Relaxed structures from a DFT study of an adlayer of NO on Si-terminated IrSi(011) (axes b < a < c)

They can include metastable forms and reference structures, such as a clean host or a free molecule. Learned potentials proposed many of the starting structures, and made any amorphous part.

A slab (Ir48N10O10Si48), relaxed in rev-vdW-DF2 with the first 48 atoms held:
116
Lattice="13.176 0 0 -5.5698 11.9409 0 0 0 22.5" pbc="T T F"
Si 6.923 2.416 6
Si -0.296 2.818 6
Si 2.237 5.401 6
Si 8.194 5.803 6
Si -2.449 8.386 6
Si 3.507 8.788 6
Si 6.04 11.371 6
Si -1.179 11.774 6
Ir 0.398 0.6 6.788
Ir 4.62 2.107 6.788
Ir 8.888 3.585 6.788
Ir -0.066 5.092 6.788
Ir 4.201 6.571 6.788
Ir 8.423 8.078 6.788
Ir -0.485 9.556 6.788
Ir 3.737 11.063 6.788
Ir 6.696 0.194 7.05
Ir 10.963 1.672 7.05
Ir 2.009 3.179 7.05
Ir 6.277 4.657 7.05
Ir -2.677 6.164 7.05
Ir 1.59 7.643 7.05
Ir 5.812 9.15 7.05
Ir -3.096 10.628 7.05
Si 2.703 0.961 7.837
Si 8.66 1.364 7.837
Si 11.193 3.947 7.837
Si 3.973 4.349 7.837
Si 6.506 6.932 7.837
Si -0.713 7.334 7.837
Si 1.82 9.917 7.837
Si 7.777 10.319 7.837
Si 12.434 0.724 8.916
Si 5.215 1.126 8.916
Si 7.747 3.709 8.916
Si 0.528 4.111 8.916
Si 3.061 6.694 8.916
Si 9.018 7.096 8.916
Si -1.625 9.68 8.916
Si 4.331 10.082 8.916
Ir 10.131 0.415 9.704
Ir 1.222 1.894 9.704
Ir 5.444 3.401 9.704
Ir 9.712 4.879 9.704
Ir 0.758 6.386 9.704
Ir 5.025 7.864 9.704
Ir -3.929 9.371 9.704
Ir 0.339 10.849 9.704
Ir 7.506 1.503 9.928
Ir 2.429 8.931 9.935
Ir 6.629 10.46 9.943
Ir -2.262 11.893 9.922
Ir -1.359 2.99 9.959
Ir 2.835 4.503 9.953
Ir 7.105 5.956 9.986
Ir -1.861 7.454 9.991
Si 3.496 2.258 10.619
Si 9.506 2.644 10.63
Si 4.802 5.646 10.736
Si 7.347 8.225 10.728
Si 0.106 8.633 10.724
Si 2.629 11.219 10.651
Si -4.557 11.607 10.671
Si -1.153 5.251 10.762
Si -0.018 1.913 11.842
Si 5.928 2.26 11.804
Si 8.477 4.904 11.79
Si 1.308 5.292 11.834
Si 3.86 7.905 11.839
Si -3.463 8.227 11.832
Si 5.077 11.289 11.846
Si -0.872 10.733 11.875
Ir 6.634 0.037 12.281
Ir 1.556 7.548 12.284
Ir 5.787 9.087 12.306
Ir -3.194 10.489 12.297
Ir 10.818 1.655 12.378
Ir 2.02 3.033 12.363
Ir 6.074 4.522 12.547
Ir 4 1.012 12.578
Ir 8.153 2.628 12.588
Ir -2.713 5.945 12.565
Ir 3.141 10.085 12.638
Ir 7.338 11.61 12.638
Ir 7.79 7.074 12.827
Ir -1.1 8.494 12.85
Ir -0.557 4.133 12.862
Ir 3.579 5.705 12.86
Si 4.167 3.335 13.507
Si 10.217 3.72 13.53
Si 9.231 0.83 13.94
Si 1.966 1.256 13.949
Si -4.559 9.954 14.045
Si 1.121 10.536 14.05
N 6.876 5.47 14.081
N -2.186 7.098 14.103
Si 0.592 7.311 14.273
Si 5.94 8.114 14.287
N 0.512 0.351 14.407
N 3.449 11.072 14.414
N 4.291 1.849 14.53
N 8.808 3.2 14.538
N 8.237 8.291 14.508
N -0.215 9.471 14.52
N -0.127 4.666 14.581
N 3.885 6.298 14.582
O 0.25 5.788 15.104
O 4.717 7.145 15.108
O 3.065 1.492 15.223
O 8.962 1.929 15.209
O 6.942 5.238 15.239
O -2.432 7.057 15.262
O 2.276 10.799 15.263
O -4.826 11.11 15.255
O 7.089 8.259 15.476
O 0.296 8.42 15.473

A slab (Ir48N12O12Si48), relaxed in rev-vdW-DF2 with the first 48 atoms held:
120
Lattice="13.176 0 0 -5.5698 11.9409 0 0 0 22.5" pbc="T T F"
Si 6.923 2.416 6
Si -0.296 2.818 6
Si 2.237 5.401 6
Si 8.194 5.803 6
Si -2.449 8.386 6
Si 3.507 8.788 6
Si 6.04 11.371 6
Si -1.179 11.774 6
Ir 0.398 0.6 6.788
Ir 4.62 2.107 6.788
Ir 8.888 3.585 6.788
Ir -0.066 5.092 6.788
Ir 4.201 6.571 6.788
Ir 8.423 8.078 6.788
Ir -0.485 9.556 6.788
Ir 3.737 11.063 6.788
Ir 6.696 0.194 7.05
Ir 10.963 1.672 7.05
Ir 2.009 3.179 7.05
Ir 6.277 4.657 7.05
Ir -2.677 6.164 7.05
Ir 1.59 7.643 7.05
Ir 5.812 9.15 7.05
Ir -3.096 10.628 7.05
Si 2.703 0.961 7.837
Si 8.66 1.364 7.837
Si 11.193 3.947 7.837
Si 3.973 4.349 7.837
Si 6.506 6.932 7.837
Si -0.713 7.334 7.837
Si 1.82 9.917 7.837
Si 7.777 10.319 7.837
Si 12.434 0.724 8.916
Si 5.215 1.126 8.916
Si 7.747 3.709 8.916
Si 0.528 4.111 8.916
Si 3.061 6.694 8.916
Si 9.018 7.096 8.916
Si -1.625 9.68 8.916
Si 4.331 10.082 8.916
Ir 10.131 0.415 9.704
Ir 1.222 1.894 9.704
Ir 5.444 3.401 9.704
Ir 9.712 4.879 9.704
Ir 0.758 6.386 9.704
Ir 5.025 7.864 9.704
Ir -3.929 9.371 9.704
Ir 0.339 10.849 9.704
Ir 7.508 1.524 10.001
Ir -1.351 2.971 10
Ir 2.835 4.475 9.957
Ir 7.102 5.954 9.957
Ir -1.865 7.495 10.001
Ir 2.452 8.941 10
Ir 6.638 10.446 9.958
Ir -2.271 11.924 9.957
Si 9.549 2.64 10.709
Si -1.202 5.292 10.709
Si 0.177 8.611 10.709
Si 2.601 11.263 10.709
Si 3.507 2.273 10.769
Si 4.822 5.631 10.769
Si 7.31 8.243 10.77
Si -4.55 11.602 10.769
Si 0.156 1.978 11.823
Si 5.971 2.471 11.823
Si 8.483 4.98 11.794
Si 1.368 5.314 11.794
Si 3.959 7.948 11.823
Si -3.402 8.442 11.823
Si -0.89 10.951 11.794
Si 5.172 11.285 11.794
Ir 6.642 0.086 12.602
Ir 10.887 1.578 12.602
Ir 8.214 2.714 12.616
Ir 2.11 3.166 12.568
Ir -0.571 4.113 12.616
Ir 6.222 4.744 12.569
Ir -2.73 6.056 12.602
Ir 1.514 7.548 12.602
Ir -1.159 8.685 12.616
Ir 5.914 9.136 12.568
Ir 3.232 10.083 12.616
Ir -3.151 10.716 12.57
Ir 4.188 1.327 12.937
Ir 3.676 5.848 12.936
Ir 7.992 7.298 12.938
Ir 7.479 11.819 12.936
Si 8.956 0.779 13.932
Si 10.538 3.97 13.932
Si -0.417 6.75 13.932
Si 1.165 9.94 13.932
Si 1.955 0.683 14.11
Si 4.036 3.553 14.109
Si 5.76 6.653 14.109
Si 7.839 9.524 14.109
N 5.494 0.679 14.287
N 11.91 0.786 14.287
N 9.298 6.651 14.287
N 2.537 6.756 14.287
N 8.975 3.238 14.448
N -0.418 5.025 14.448
N -0.398 9.209 14.448
N 3.385 10.995 14.448
N 1.83 2.459 14.519
N 5.697 4.191 14.519
N 5.633 8.428 14.519
N -3.676 10.162 14.519
O 8.978 1.966 15.184
O -1.571 4.489 15.185
O -0.394 7.937 15.185
O 2.232 10.46 15.184
O 2.936 3.008 15.316
O 5.728 5.425 15.316
O 6.739 8.978 15.316
O -3.646 11.397 15.316
O 5.777 0.824 15.426
O 11.92 1.102 15.426
O 9.583 6.797 15.425
O 2.547 7.071 15.426

A slab (Ir48N12O12Si48), relaxed in rev-vdW-DF2 with the first 48 atoms held:
120
Lattice="13.176 0 0 -5.5698 11.9409 0 0 0 22.5" pbc="T T F"
Si 6.923 2.416 6
Si -0.296 2.818 6
Si 2.237 5.401 6
Si 8.194 5.803 6
Si -2.449 8.386 6
Si 3.507 8.788 6
Si 6.04 11.371 6
Si -1.179 11.774 6
Ir 0.398 0.6 6.788
Ir 4.62 2.107 6.788
Ir 8.888 3.585 6.788
Ir -0.066 5.092 6.788
Ir 4.201 6.571 6.788
Ir 8.423 8.078 6.788
Ir -0.485 9.556 6.788
Ir 3.737 11.063 6.788
Ir 6.696 0.194 7.05
Ir 10.963 1.672 7.05
Ir 2.009 3.179 7.05
Ir 6.277 4.657 7.05
Ir -2.677 6.164 7.05
Ir 1.59 7.643 7.05
Ir 5.812 9.15 7.05
Ir -3.096 10.628 7.05
Si 2.703 0.961 7.837
Si 8.66 1.364 7.837
Si 11.193 3.947 7.837
Si 3.973 4.349 7.837
Si 6.506 6.932 7.837
Si -0.713 7.334 7.837
Si 1.82 9.917 7.837
Si 7.777 10.319 7.837
Si 12.434 0.724 8.916
Si 5.215 1.126 8.916
Si 7.747 3.709 8.916
Si 0.528 4.111 8.916
Si 3.061 6.694 8.916
Si 9.018 7.096 8.916
Si -1.625 9.68 8.916
Si 4.331 10.082 8.916
Ir 10.131 0.415 9.704
Ir 1.222 1.894 9.704
Ir 5.444 3.401 9.704
Ir 9.712 4.879 9.704
Ir 0.758 6.386 9.704
Ir 5.025 7.864 9.704
Ir -3.929 9.371 9.704
Ir 0.339 10.849 9.704
Ir 2.84 4.468 9.929
Ir 6.637 10.432 9.948
Ir -2.288 11.906 9.931
Ir 7.505 1.528 10.014
Ir -1.35 2.962 9.998
Ir 7.091 5.956 9.954
Ir -1.857 7.497 9.954
Ir 2.448 8.945 9.999
Si 9.55 2.649 10.697
Si -1.177 5.273 10.679
Si 0.17 8.621 10.691
Si 2.587 11.271 10.702
Si 3.531 2.232 10.753
Si 4.792 5.638 10.799
Si 7.335 8.224 10.804
Si -4.584 11.61 10.786
Si 0.185 2.007 11.839
Si 5.992 2.517 11.819
Si 8.498 5.061 11.824
Si 1.375 5.305 11.781
Si 3.94 7.961 11.818
Si -3.403 8.35 11.82
Si -0.905 10.973 11.783
Si 5.173 11.262 11.77
Ir -2.609 6.057 12.419
Ir 2.173 3.176 12.473
Ir -3.157 10.697 12.527
Ir 6.577 0.142 12.627
Ir 10.871 1.508 12.565
Ir 8.234 2.754 12.603
Ir -0.546 4.114 12.637
Ir 6.245 4.792 12.572
Ir 1.509 7.546 12.573
Ir -1.167 8.708 12.582
Ir 5.924 9.139 12.567
Ir 3.208 10.108 12.607
Ir 3.667 5.868 13.028
Ir 8.015 7.27 13.042
Ir 7.486 11.857 13.022
Ir 4.213 1.502 13.074
Si 8.952 0.825 13.927
Si -0.534 6.745 13.88
Si 1.148 9.945 13.912
Si 10.537 4.306 14.007
Si 4.204 3.768 14.147
Si 7.793 9.667 14.114
Si 1.86 0.37 14.224
N 2.547 2.048 14.231
Si 5.625 6.68 14.158
N 5.555 0.708 14.319
N 11.834 0.883 14.264
N 9.144 3.257 14.342
N 2.412 6.786 14.283
N -0.416 9.213 14.42
N 3.35 11.039 14.434
N -0.324 5.051 14.473
N 5.639 8.45 14.521
N -3.626 9.956 14.506
N 5.897 4.229 14.597
N 8.523 6.896 14.771
O -0.431 7.944 15.135
O 9.085 2.052 15.161
O -1.494 4.555 15.242
O 2.204 10.49 15.17
O 3.129 2.897 15.268
O 6.74 8.989 15.315
O 11.822 1.253 15.393
O 5.895 5.507 15.361
O 2.369 7.106 15.423
O -3.477 11.162 15.419
O 5.827 0.771 15.471
O 9.044 6.951 15.8

A slab (Ir48N12O12Si48), relaxed in rev-vdW-DF2 with the first 48 atoms held:
120
Lattice="13.176 0 0 -5.5698 11.9409 0 0 0 22.5" pbc="T T F"
Si 6.923 2.416 6
Si -0.296 2.818 6
Si 2.237 5.401 6
Si 8.194 5.803 6
Si -2.449 8.386 6
Si 3.507 8.788 6
Si 6.04 11.371 6
Si -1.179 11.774 6
Ir 0.398 0.6 6.788
Ir 4.62 2.107 6.788
Ir 8.888 3.585 6.788
Ir -0.066 5.092 6.788
Ir 4.201 6.571 6.788
Ir 8.423 8.078 6.788
Ir -0.485 9.556 6.788
Ir 3.737 11.063 6.788
Ir 6.696 0.194 7.05
Ir 10.963 1.672 7.05
Ir 2.009 3.179 7.05
Ir 6.277 4.657 7.05
Ir -2.677 6.164 7.05
Ir 1.59 7.643 7.05
Ir 5.812 9.15 7.05
Ir -3.096 10.628 7.05
Si 2.703 0.961 7.837
Si 8.66 1.364 7.837
Si 11.193 3.947 7.837
Si 3.973 4.349 7.837
Si 6.506 6.932 7.837
Si -0.713 7.334 7.837
Si 1.82 9.917 7.837
Si 7.777 10.319 7.837
Si 12.434 0.724 8.916
Si 5.215 1.126 8.916
Si 7.747 3.709 8.916
Si 0.528 4.111 8.916
Si 3.061 6.694 8.916
Si 9.018 7.096 8.916
Si -1.625 9.68 8.916
Si 4.331 10.082 8.916
Ir 10.131 0.415 9.704
Ir 1.222 1.894 9.704
Ir 5.444 3.401 9.704
Ir 9.712 4.879 9.704
Ir 0.758 6.386 9.704
Ir 5.025 7.864 9.704
Ir -3.929 9.371 9.704
Ir 0.339 10.849 9.704
Ir -1.352 2.96 9.95
Ir 7.489 1.507 9.962
Ir 2.842 4.475 9.969
Ir 7.106 5.957 9.968
Ir -1.863 7.492 9.956
Ir 2.442 8.929 9.977
Ir 6.637 10.433 9.953
Ir -2.286 11.921 9.958
Si 9.531 2.648 10.619
Si -1.182 5.267 10.664
Si 0.157 8.621 10.676
Si 2.612 11.25 10.679
Si 3.512 2.257 10.764
Si 4.836 5.62 10.757
Si 7.342 8.225 10.773
Si -4.597 11.61 10.804
Si 0.058 1.916 11.838
Si 5.956 2.461 11.821
Si 8.489 4.987 11.837
Si 1.344 5.248 11.779
Si 3.922 7.896 11.793
Si -3.422 8.363 11.837
Si -0.923 10.939 11.786
Si 5.211 11.28 11.82
Ir -2.616 6.039 12.412
Ir 10.697 1.634 12.485
Ir 8.216 2.72 12.521
Ir 2.084 3.075 12.549
Ir 1.474 7.534 12.533
Ir 5.919 9.075 12.526
Ir 6.696 0.073 12.598
Ir -0.563 4.067 12.596
Ir 6.197 4.74 12.581
Ir -1.186 8.701 12.572
Ir 3.253 10.032 12.561
Ir -3.226 10.694 12.559
Ir 4.212 1.249 12.927
Ir 3.604 5.792 12.891
Ir 8.021 7.218 13.017
Ir 7.351 11.817 13.054
Si 8.905 0.545 13.81
Si -0.536 6.726 13.857
Si 1.16 9.854 13.866
N 9.646 2.808 13.993
Si 10.647 4.327 14.014
Si 2.112 0.667 14.101
Si 3.997 3.53 14.084
Si 5.528 6.557 14.137
Si 7.815 9.493 14.061
N 2.393 6.722 14.218
N 5.544 0.647 14.268
N -0.274 5.034 14.435
N -0.434 9.199 14.414
N 1.787 2.411 14.527
N 5.666 4.124 14.529
N 5.63 8.332 14.456
N -3.718 10.128 14.521
N 3.444 10.809 14.472
N 12.357 0.267 14.759
N 8.396 6.745 14.763
O 9.222 1.854 14.998
O -0.445 7.915 15.114
O 2.236 10.288 15.134
O 2.922 2.985 15.296
O -1.406 4.524 15.264
O 6.713 8.896 15.269
O -3.69 11.377 15.294
O 5.813 0.784 15.412
O 5.66 5.375 15.35
O 2.402 7.011 15.365
O 12.201 0.801 15.773
O 8.918 6.754 15.799

A slab (Ir48N14O14Si48), relaxed in rev-vdW-DF2 with the first 48 atoms held:
124
Lattice="13.176 0 0 -5.5698 11.9409 0 0 0 22.5" pbc="T T F"
Si 6.923 2.416 6
Si -0.296 2.818 6
Si 2.237 5.401 6
Si 8.194 5.803 6
Si -2.449 8.386 6
Si 3.507 8.788 6
Si 6.04 11.371 6
Si -1.179 11.774 6
Ir 0.398 0.6 6.788
Ir 4.62 2.107 6.788
Ir 8.888 3.585 6.788
Ir -0.066 5.092 6.788
Ir 4.201 6.571 6.788
Ir 8.423 8.078 6.788
Ir -0.485 9.556 6.788
Ir 3.737 11.063 6.788
Ir 6.696 0.194 7.05
Ir 10.963 1.672 7.05
Ir 2.009 3.179 7.05
Ir 6.277 4.657 7.05
Ir -2.677 6.164 7.05
Ir 1.59 7.643 7.05
Ir 5.812 9.15 7.05
Ir -3.096 10.628 7.05
Si 2.703 0.961 7.837
Si 8.66 1.364 7.837
Si 11.193 3.947 7.837
Si 3.973 4.349 7.837
Si 6.506 6.932 7.837
Si -0.713 7.334 7.837
Si 1.82 9.917 7.837
Si 7.777 10.319 7.837
Si 12.434 0.724 8.916
Si 5.215 1.126 8.916
Si 7.747 3.709 8.916
Si 0.528 4.111 8.916
Si 3.061 6.694 8.916
Si 9.018 7.096 8.916
Si -1.625 9.68 8.916
Si 4.331 10.082 8.916
Ir 10.131 0.415 9.704
Ir 1.222 1.894 9.704
Ir 5.444 3.401 9.704
Ir 9.712 4.879 9.704
Ir 0.758 6.386 9.704
Ir 5.025 7.864 9.704
Ir -3.929 9.371 9.704
Ir 0.339 10.849 9.704
Ir 7.125 5.958 9.942
Ir -1.853 7.488 9.943
Ir 2.416 8.913 9.935
Ir 7.493 1.495 10.005
Ir -1.364 2.949 9.958
Ir 2.798 4.436 9.981
Ir 6.618 10.445 9.957
Ir -2.247 11.928 9.963
Si 4.801 5.629 10.642
Si -4.529 11.591 10.647
Si 9.537 2.638 10.654
Si -1.183 5.257 10.65
Si 7.293 8.244 10.735
Si 0.121 8.65 10.736
Si 2.535 11.244 10.737
Si 3.463 2.241 10.803
Si 0.164 1.972 11.798
Si 6.002 2.37 11.842
Si 8.553 4.915 11.801
Si 3.835 7.839 11.798
Si -3.364 8.322 11.808
Si 5.011 11.145 11.781
Si 1.242 5.272 11.857
Si -0.848 11.013 11.862
Ir 10.858 1.467 12.447
Ir 6.185 4.718 12.406
Ir -2.635 6.042 12.376
Ir 1.364 7.573 12.534
Ir -3.219 10.672 12.514
Ir 8.241 2.712 12.572
Ir -0.651 4.021 12.621
Ir 3.441 5.618 12.605
Ir 5.846 8.949 12.582
Ir 3.114 9.917 12.567
Ir 6.726 0.213 12.722
Ir 7.914 7.049 12.688
Ir -1.194 8.72 12.713
Ir 7.299 11.627 12.655
Ir 4.088 1.323 13.037
Ir 1.894 3.072 13.238
Si 1.689 0.762 13.644
Si 4.367 3.651 13.554
Si 9.007 0.848 13.949
Si -0.49 6.605 13.859
Si 10.393 4.327 13.973
N 11.854 0.754 14.071
Si 5.869 6.861 14.095
Si 8.001 9.833 14.098
N 8.605 8.085 14.234
N 9.021 3.295 14.344
N 4.055 6.527 14.289
Si 1.466 9.811 14.34
N 6.127 5.043 14.429
N -0.509 9.621 14.365
N -0.469 4.906 14.464
N 1.394 8.014 14.533
N 6.35 9.208 14.579
N 3.228 10.194 14.569
N 0.967 11.552 14.609
N -3.639 10.553 14.697
N 4.216 1.159 14.973
O 5.138 4.147 15.007
O 3.65 11.458 15.002
O 1.73 0.003 15.149
O 9.145 2.096 15.136
N 1.606 3.563 15.077
O 11.952 1.026 15.222
O -1.641 4.47 15.216
O 0.419 7.311 15.208
O 9.063 7.552 15.223
O 3.425 6.551 15.319
O 6.176 8.005 15.33
O -1.117 9.534 15.401
O 6.135 0.192 15.603
O 3.946 1.707 15.956
O 1.232 3.029 16.039

A slab (Ir48N14O14Si48), relaxed in rev-vdW-DF2 with the first 48 atoms held:
124
Lattice="13.176 0 0 -5.5698 11.9409 0 0 0 22.5" pbc="T T F"
Si 6.923 2.416 6
Si -0.296 2.818 6
Si 2.237 5.401 6
Si 8.194 5.803 6
Si -2.449 8.386 6
Si 3.507 8.788 6
Si 6.04 11.371 6
Si -1.179 11.774 6
Ir 0.398 0.6 6.788
Ir 4.62 2.107 6.788
Ir 8.888 3.585 6.788
Ir -0.066 5.092 6.788
Ir 4.201 6.571 6.788
Ir 8.423 8.078 6.788
Ir -0.485 9.556 6.788
Ir 3.737 11.063 6.788
Ir 6.696 0.194 7.05
Ir 10.963 1.672 7.05
Ir 2.009 3.179 7.05
Ir 6.277 4.657 7.05
Ir -2.677 6.164 7.05
Ir 1.59 7.643 7.05
Ir 5.812 9.15 7.05
Ir -3.096 10.628 7.05
Si 2.703 0.961 7.837
Si 8.66 1.364 7.837
Si 11.193 3.947 7.837
Si 3.973 4.349 7.837
Si 6.506 6.932 7.837
Si -0.713 7.334 7.837
Si 1.82 9.917 7.837
Si 7.777 10.319 7.837
Si 12.434 0.724 8.916
Si 5.215 1.126 8.916
Si 7.747 3.709 8.916
Si 0.528 4.111 8.916
Si 3.061 6.694 8.916
Si 9.018 7.096 8.916
Si -1.625 9.68 8.916
Si 4.331 10.082 8.916
Ir 10.131 0.415 9.704
Ir 1.222 1.894 9.704
Ir 5.444 3.401 9.704
Ir 9.712 4.879 9.704
Ir 0.758 6.386 9.704
Ir 5.025 7.864 9.704
Ir -3.929 9.371 9.704
Ir 0.339 10.849 9.704
Ir 7.112 5.943 9.894
Ir 2.423 8.919 9.942
Ir -2.237 11.935 9.922
Ir 7.494 1.498 10.011
Ir -1.376 2.964 9.97
Ir 2.811 4.443 9.986
Ir -1.863 7.479 9.985
Ir 6.617 10.427 9.955
Si -4.52 11.585 10.59
Si 9.52 2.65 10.671
Si -1.226 5.286 10.691
Si 4.823 5.621 10.663
Si 0.141 8.636 10.732
Si 3.528 2.226 10.834
Si 7.336 8.189 10.781
Si 2.513 11.25 10.759
Si 0.032 1.93 11.753
Si 8.555 4.978 11.795
Si 1.264 5.284 11.819
Si 3.844 7.828 11.809
Si -3.353 8.371 11.799
Si -0.8 11.018 11.85
Si 4.974 11.176 11.78
Si 6.008 2.396 11.863
Ir 6.231 4.746 12.441
Ir -3.147 10.701 12.385
Ir 1.413 7.551 12.544
Ir 5.839 8.986 12.547
Ir 7.248 11.591 12.546
Ir 10.844 1.56 12.553
Ir 8.236 2.745 12.605
Ir -0.63 4.047 12.586
Ir 3.502 5.589 12.645
Ir 3.115 9.913 12.579
Ir 1.979 2.985 12.684
Ir -2.703 6.075 12.671
Ir -1.158 8.697 12.696
Ir 6.749 0.225 12.805
Ir 8.04 7.303 12.976
Ir 4.188 1.337 13.167
Si 1.7 0.706 13.52
Si 4.423 3.672 13.783
Si 10.471 3.876 13.866
Si -0.41 6.513 13.875
Si 7.927 9.605 13.886
Si 8.98 0.828 13.98
N 11.903 0.664 14.088
Si 5.992 7.003 14.219
N 4.158 6.594 14.281
N 6.231 5.169 14.435
N 9.309 6.605 14.356
N -0.493 9.572 14.36
Si 1.453 9.792 14.35
N -3.685 10.382 14.434
N 8.891 3.306 14.467
N 2.626 3.623 14.54
N -0.452 4.781 14.467
N 1.428 7.985 14.533
N 6.269 9.398 14.642
N 3.223 10.177 14.578
N 0.999 11.541 14.694
N 4.056 1.081 15.02
O 3.668 11.419 15.016
O -3.917 11.756 14.983
O -1.63 4.292 15.149
O 5.318 4.281 15.111
O 12.046 0.865 15.242
O 8.98 2.043 15.19
O 0.472 7.246 15.209
O 3.508 6.589 15.3
O 6.109 8.178 15.429
O -1.128 9.476 15.384
O 2.026 3.976 15.512
O 9.622 6.766 15.486
O 6.287 0.203 15.706
O 3.877 1.455 16.099

A slab (Ir48N14O14Si48), relaxed in rev-vdW-DF2 with the first 48 atoms held:
124
Lattice="13.176 0 0 -5.5698 11.9409 0 0 0 22.5" pbc="T T F"
Si 6.923 2.416 6
Si -0.296 2.818 6
Si 2.237 5.401 6
Si 8.194 5.803 6
Si -2.449 8.386 6
Si 3.507 8.788 6
Si 6.04 11.371 6
Si -1.179 11.774 6
Ir 0.398 0.6 6.788
Ir 4.62 2.107 6.788
Ir 8.888 3.585 6.788
Ir -0.066 5.092 6.788
Ir 4.201 6.571 6.788
Ir 8.423 8.078 6.788
Ir -0.485 9.556 6.788
Ir 3.737 11.063 6.788
Ir 6.696 0.194 7.05
Ir 10.963 1.672 7.05
Ir 2.009 3.179 7.05
Ir 6.277 4.657 7.05
Ir -2.677 6.164 7.05
Ir 1.59 7.643 7.05
Ir 5.812 9.15 7.05
Ir -3.096 10.628 7.05
Si 2.703 0.961 7.837
Si 8.66 1.364 7.837
Si 11.193 3.947 7.837
Si 3.973 4.349 7.837
Si 6.506 6.932 7.837
Si -0.713 7.334 7.837
Si 1.82 9.917 7.837
Si 7.777 10.319 7.837
Si 12.434 0.724 8.916
Si 5.215 1.126 8.916
Si 7.747 3.709 8.916
Si 0.528 4.111 8.916
Si 3.061 6.694 8.916
Si 9.018 7.096 8.916
Si -1.625 9.68 8.916
Si 4.331 10.082 8.916
Ir 10.131 0.415 9.704
Ir 1.222 1.894 9.704
Ir 5.444 3.401 9.704
Ir 9.712 4.879 9.704
Ir 0.758 6.386 9.704
Ir 5.025 7.864 9.704
Ir -3.929 9.371 9.704
Ir 0.339 10.849 9.704
Ir 11.792 2.941 9.945
Ir 7.126 5.956 9.941
Ir -1.858 7.482 9.937
Ir 2.414 8.914 9.943
Ir 7.489 1.492 10.01
Ir 2.81 4.447 9.978
Ir 6.617 10.442 9.954
Ir -2.238 11.932 9.951
Si -1.195 5.256 10.641
Si -4.516 11.58 10.62
Si 9.52 2.641 10.659
Si 4.813 5.622 10.663
Si 7.292 8.24 10.733
Si 0.122 8.643 10.732
Si 2.523 11.246 10.745
Si 3.527 2.237 10.81
Si 0.019 1.931 11.742
Si 8.549 4.921 11.811
Si 1.227 5.287 11.826
Si 3.824 7.835 11.803
Si -3.352 8.318 11.798
Si 4.979 11.117 11.77
Si 6.006 2.368 11.858
Si -0.812 11.001 11.861
Ir 10.828 1.438 12.435
Ir 6.189 4.708 12.429
Ir -2.63 6.043 12.39
Ir 1.376 7.561 12.539
Ir -3.207 10.679 12.487
Ir 8.246 2.716 12.59
Ir 1.98 3.012 12.646
Ir -0.662 4.02 12.591
Ir 3.459 5.584 12.636
Ir 5.841 8.938 12.579
Ir 3.08 9.913 12.584
Ir 7.265 11.585 12.595
Ir 7.938 7.071 12.695
Ir -1.19 8.707 12.701
Ir 6.758 0.198 12.804
Ir 4.174 1.316 13.12
Si 1.686 0.794 13.484
Si 4.409 3.656 13.767
Si -0.465 6.586 13.858
N 11.853 0.716 14.047
Si 9.016 0.857 13.97
Si 10.431 4.334 13.987
Si 5.895 6.919 14.111
Si 8.01 9.87 14.091
N 8.634 8.129 14.23
N 4.082 6.567 14.28
N -0.519 9.619 14.347
Si 1.398 9.851 14.345
N 9.055 3.301 14.352
N -0.41 4.865 14.421
N 6.225 5.13 14.43
N 2.628 3.593 14.52
N 1.383 8.036 14.535
N 6.354 9.262 14.575
N 3.185 10.224 14.572
N -3.661 10.662 14.684
N 1.032 11.609 14.737
O 1.647 0.144 15.042
N 4.125 1.03 14.966
O 3.686 11.441 15.008
O 9.189 2.105 15.149
O 5.278 4.256 15.107
O 11.946 0.939 15.206
O -1.576 4.444 15.207
O 0.417 7.318 15.21
O 9.144 7.616 15.204
O 3.429 6.637 15.294
O 6.202 8.056 15.343
O -1.141 9.472 15.376
O 2.039 3.9 15.513
O 6.626 0.374 15.723
O 4.149 1.372 16.069
